Relaxed structures: Ru2CuO6

One point defect at a time was put into Ru2CuO6: Cu vacancy; Cu-on-Ru antisite; H interstitial. The perfect cell has 36 atoms. Its lattice was held, and the atoms relaxed.

Ru2CuO6 (P42/mnm), relaxed in PBEsol:
{"group": "P4_2/mnm", "cell": {"a": 4.48, "c": 9.106}, "sites": [["Cu", "2a", 0, 0, 0], ["O", "4f", 0.1921, 0.8079, 0.5], ["O", "8j", 0.2042, 0.7958, 0.175], ["Ru", "4e", 0, 0, 0.3324]]}

Ru2CuO6 (P42/mnm), relaxed in r2SCAN+D3(BJ):
{"group": "P4_2/mnm", "cell": {"a": 4.47, "c": 9.137}, "sites": [["Cu", "2a", 0, 0, 0], ["O", "4f", 0.1938, 0.8062, 0.5], ["O", "8j", 0.2043, 0.7957, 0.1746], ["Ru", "4e", 0, 0, 0.3329]]}

A neutral Cu vacancy in Ru2CuO6 (P42/mnm), 36-atom cell, relaxed in r2SCAN:
{"group": "Immm", "cell": {"a": 6.339, "b": 6.339, "c": 18.3}, "sites": [["Cu", "2c", 0, 0, 0.5], ["Cu", "4j", 0, 0.5, 0.2494], ["O", "4g", 0, 0.3179, 0], ["O", "4h", 0, 0.3079, 0.5], ["O", "8l", 0, 0.2921, 0.3348], ["O", "8l", 0, 0.2982, 0.1618], ["O", "8m", 0.1932, 0, 0.2485], ["O", "8m", 0.2006, 0, 0.413], ["O", "8m", 0.2154, 0, 0.0937], ["Ru", "4i", 0, 0, 0.1638], ["Ru", "4i", 0, 0, 0.3317], ["Ru", "4j", 0, 0.5, 0.082], ["Ru", "4j", 0, 0.5, 0.4165]]}

A neutral Cu vacancy in Ru2CuO6 (P42/mnm), 36-atom cell, relaxed in PBEsol:
{"group": "Immm", "cell": {"a": 6.335, "b": 6.335, "c": 18.213}, "sites": [["Cu", "2c", 0, 0, 0.5], ["Cu", "4j", 0, 0.5, 0.2496], ["O", "4g", 0, 0.319, 0], ["O", "4h", 0, 0.3094, 0.5], ["O", "8l", 0, 0.2932, 0.3351], ["O", "8l", 0, 0.2983, 0.1619], ["O", "8m", 0.1919, 0, 0.2486], ["O", "8m", 0.2005, 0, 0.4127], ["O", "8m", 0.2142, 0, 0.0936], ["Ru", "4i", 0, 0, 0.1635], ["Ru", "4i", 0, 0, 0.332], ["Ru", "4j", 0, 0.5, 0.0824], ["Ru", "4j", 0, 0.5, 0.4161]]}

A neutral Cu vacancy in Ru2CuO6 (P42/mnm), 36-atom cell, relaxed in r2SCAN+D3(BJ):
{"group": "Immm", "cell": {"a": 6.322, "b": 6.322, "c": 18.274}, "sites": [["Cu", "2c", 0, 0, 0.5], ["Cu", "4j", 0, 0.5, 0.2494], ["O", "4g", 0, 0.3172, 0], ["O", "4h", 0, 0.3074, 0.5], ["O", "8l", 0, 0.2927, 0.3348], ["O", "8l", 0, 0.2984, 0.1619], ["O", "8m", 0.1936, 0, 0.2485], ["O", "8m", 0.2005, 0, 0.413], ["O", "8m", 0.2149, 0, 0.0934], ["Ru", "4i", 0, 0, 0.1638], ["Ru", "4i", 0, 0, 0.3317], ["Ru", "4j", 0, 0.5, 0.082], ["Ru", "4j", 0, 0.5, 0.4166]]}

A neutral Cu-on-Ru antisite in Ru2CuO6 (P42/mnm), 36-atom cell, relaxed in r2SCAN:
36
Lattice="-4.4826 4.4826 0 -4.4826 -4.4826 0 4.4826 0 9.1499" pbc="T T T"
O -3.105 -3.105 0.01
O -1.378 -1.378 0.01
O -0.949 0.949 1.487
O -3.533 3.533 1.487
Ru -2.241 -2.241 1.586
O -3.561 -0.922 1.613
O -5.404 0.922 1.613
Ru -2.241 2.241 1.569
O -3.14 -3.14 3.026
O -5.817 -1.334 3.006
O -1.342 -1.342 3.026
Ru -4.483 0 3.045
Cu 0 0 2.972
O -3.148 1.334 3.006
Cu -2.241 -2.241 4.567
O -3.621 -0.862 4.58
O 0.885 -0.885 4.606
O -5.344 0.862 4.58
O -0.885 0.885 4.606
Cu -2.241 2.241 4.645
Ru 0 0 6.009
Ru -4.483 0 6.093
O -1.316 -1.316 6.176
O -3.161 1.322 6.194
O 1.316 1.316 6.176
O -1.322 3.161 6.194
O 0.927 -0.926 7.526
O -0.926 0.927 7.526
O -0.922 -3.561 7.551
Ru -2.241 -2.241 7.647
O -3.561 -0.922 7.551
Ru -2.241 2.241 7.661
O -1.366 -1.366 9.135
Cu -4.483 0 9.128
Cu 0 0 9.112
O 1.366 1.366 9.135

A neutral Cu-on-Ru antisite in Ru2CuO6 (P42/mnm), 36-atom cell, relaxed in PBEsol:
36
Lattice="-4.4795 4.4795 0 -4.4795 -4.4795 0 4.4795 0 9.1064" pbc="T T T"
O -3.094 -3.094 0.01
O -1.385 -1.385 0.01
O -0.944 0.944 1.476
O -3.535 3.535 1.476
Ru -2.24 -2.24 1.579
O -3.562 -0.917 1.601
O -5.397 0.917 1.601
Ru -2.24 2.24 1.559
O -3.135 -3.135 3.01
O -5.812 -1.333 2.981
O -1.345 -1.345 3.01
Ru -4.48 0 3.027
Cu 0 0 2.958
O -3.147 1.333 2.981
Cu -2.24 -2.24 4.547
O -3.625 -0.854 4.558
O 0.884 -0.884 4.59
O -5.334 0.854 4.558
O -0.884 0.884 4.59
Cu -2.24 2.24 4.618
Ru 0 0 5.992
O -1.32 -1.32 6.149
Ru -4.48 0 6.073
O 1.32 1.32 6.149
O -3.157 1.323 6.171
O -1.323 3.157 6.171
O -0.918 -3.562 7.517
O -3.562 -0.918 7.517
O 0.919 -0.919 7.49
O -0.919 0.919 7.49
Ru -2.24 -2.24 7.603
Ru -2.24 2.24 7.615
O -1.372 -1.372 9.092
Cu -4.48 0 9.089
Cu 0 0 9.073
O 1.372 1.372 9.092

A neutral Cu-on-Ru antisite in Ru2CuO6 (P42/mnm), 36-atom cell, relaxed in r2SCAN+D3(BJ):
36
Lattice="-4.4702 4.4702 0 -4.4702 -4.4702 0 4.4702 0 9.137" pbc="T T T"
O -3.098 -3.098 0.011
O -1.372 -1.372 0.011
O -0.944 0.944 1.486
O -3.526 3.526 1.486
Ru -2.235 -2.235 1.583
O -3.553 -0.917 1.608
O -5.387 0.917 1.608
Ru -2.235 2.235 1.567
O -3.132 -3.132 3.023
O -5.802 -1.331 3.004
O -1.338 -1.338 3.023
Ru -4.47 0 3.042
Cu 0 0 2.97
O -3.139 1.331 3.004
Cu -2.235 -2.235 4.561
O -3.609 -0.862 4.573
O 0.884 -0.884 4.594
O -5.332 0.862 4.573
O -0.884 0.884 4.594
Cu -2.235 2.235 4.635
Ru 0 0 5.999
Ru -4.47 0 6.086
O -1.314 -1.314 6.165
O -3.15 1.32 6.182
O 1.314 1.314 6.165
O -1.32 3.15 6.182
O -0.917 -3.553 7.543
O -3.553 -0.917 7.543
O 0.922 -0.922 7.517
O -0.922 0.922 7.517
Ru -2.235 -2.235 7.636
Ru -2.235 2.235 7.649
O -1.361 -1.361 9.123
Cu -4.47 0 9.116
Cu 0 0 9.1
O 1.361 1.361 9.123

A neutral H interstitial in Ru2CuO6 (P42/mnm), 36-atom cell, relaxed in r2SCAN:
37
Lattice="-4.4826 4.4826 0 -4.4826 -4.4826 0 4.4826 0 9.1499" pbc="T T T"
O -5.902 -1.382 0.011
Cu -4.501 -0.031 0.019
O -7.574 1.311 0.005
Ru -2.278 -2.25 1.526
Ru -2.234 2.182 1.529
O -3.626 -0.957 1.58
O -5.393 0.948 1.617
O -0.88 0.88 1.555
O -3.615 3.461 1.589
O -3.153 -3.212 2.964
O -5.857 -1.327 2.96
O -1.397 -1.291 2.992
Ru 0.018 -0.07 2.994
Ru -4.517 -0.016 3.04
O -3.133 1.241 2.984
Cu -2.232 -2.257 4.575
O -3.722 -0.99 4.575
O 0.798 -0.911 4.575
O -5.346 0.871 4.575
O -0.772 1.068 4.575
H -0.171 1.852 4.575
Cu -2.361 2.254 4.575
Ru -4.517 -0.016 6.11
O -1.397 -1.291 6.158
Ru 0.018 -0.07 6.156
O -3.133 1.241 6.166
O 1.33 1.271 6.186
O -1.374 3.156 6.19
O -0.91 -3.534 7.533
Ru -2.278 -2.25 7.624
O -3.626 -0.957 7.57
O 0.868 -1.022 7.561
O -0.88 0.88 7.595
Ru -2.234 2.182 7.621
O 3.064 -1.382 9.139
O 1.391 1.311 9.145
Cu -0.018 4.452 9.131

A neutral H interstitial in Ru2CuO6 (P42/mnm), 36-atom cell, relaxed in PBEsol:
37
Lattice="-4.4795 4.4795 0 -4.4795 -4.4795 0 4.4795 0 9.1064" pbc="T T T"
O -5.911 -1.383 0.01
Cu -4.498 -0.032 0.017
O -7.559 1.311 0.007
Ru -2.269 -2.253 1.525
Ru -2.243 2.184 1.526
O -3.628 -0.967 1.579
O -5.374 0.945 1.605
O -0.88 0.891 1.557
O -3.63 3.456 1.58
O -3.136 -3.221 2.944
O -5.868 -1.32 2.943
O -1.398 -1.29 2.976
Ru 0.011 -0.058 2.98
Ru -4.512 -0.025 3.02
O -3.128 1.236 2.972
Cu -2.221 -2.266 4.553
O -3.743 -1.02 4.553
O 0.784 -0.899 4.553
O -5.329 0.857 4.553
O -0.748 1.084 4.553
H -0.142 1.896 4.553
Cu -2.364 2.258 4.553
O -1.398 -1.29 6.131
Ru 0.011 -0.058 6.126
Ru -4.512 -0.025 6.087
O -3.128 1.236 6.135
O 1.344 1.259 6.162
O -1.388 3.16 6.164
O -0.894 -3.534 7.502
O -3.628 -0.967 7.527
O 0.849 -1.023 7.527
O -0.88 0.891 7.549
Ru -2.269 -2.253 7.581
Ru -2.243 2.184 7.581
O 3.048 -1.383 9.096
O 1.4 1.311 9.099
Cu -0.018 4.447 9.09

A neutral H interstitial in Ru2CuO6 (P42/mnm), 36-atom cell, relaxed in r2SCAN+D3(BJ):
37
Lattice="-4.4702 4.4702 0 -4.4702 -4.4702 0 4.4702 0 9.137" pbc="T T T"
O -5.887 -1.373 0.011
Cu -4.489 -0.031 0.018
O -7.552 1.301 0.005
Ru -2.272 -2.243 1.524
Ru -2.229 2.175 1.526
O -3.622 -0.957 1.576
O -5.373 0.949 1.613
O -0.872 0.88 1.552
O -3.61 3.447 1.585
O -3.138 -3.205 2.962
O -5.847 -1.321 2.959
O -1.4 -1.284 2.99
Ru 0.018 -0.07 2.991
Ru -4.506 -0.016 3.036
O -3.118 1.234 2.983
Cu -2.226 -2.251 4.569
O -3.716 -0.996 4.569
O 0.793 -0.915 4.569
O -5.329 0.874 4.569
O -0.765 1.069 4.569
H -0.166 1.856 4.569
Cu -2.352 2.246 4.569
O -1.4 -1.284 6.147
Ru 0.018 -0.07 6.146
Ru -4.506 -0.016 6.101
O -3.118 1.234 6.154
O 1.332 1.265 6.175
O -1.377 3.149 6.178
O -0.903 -3.521 7.524
Ru -2.272 -2.243 7.613
O -3.622 -0.957 7.561
O 0.86 -1.023 7.552
O -0.872 0.88 7.585
Ru -2.229 2.175 7.611
O 3.053 -1.373 9.126
O 1.388 1.301 9.132
Cu -0.018 4.439 9.119
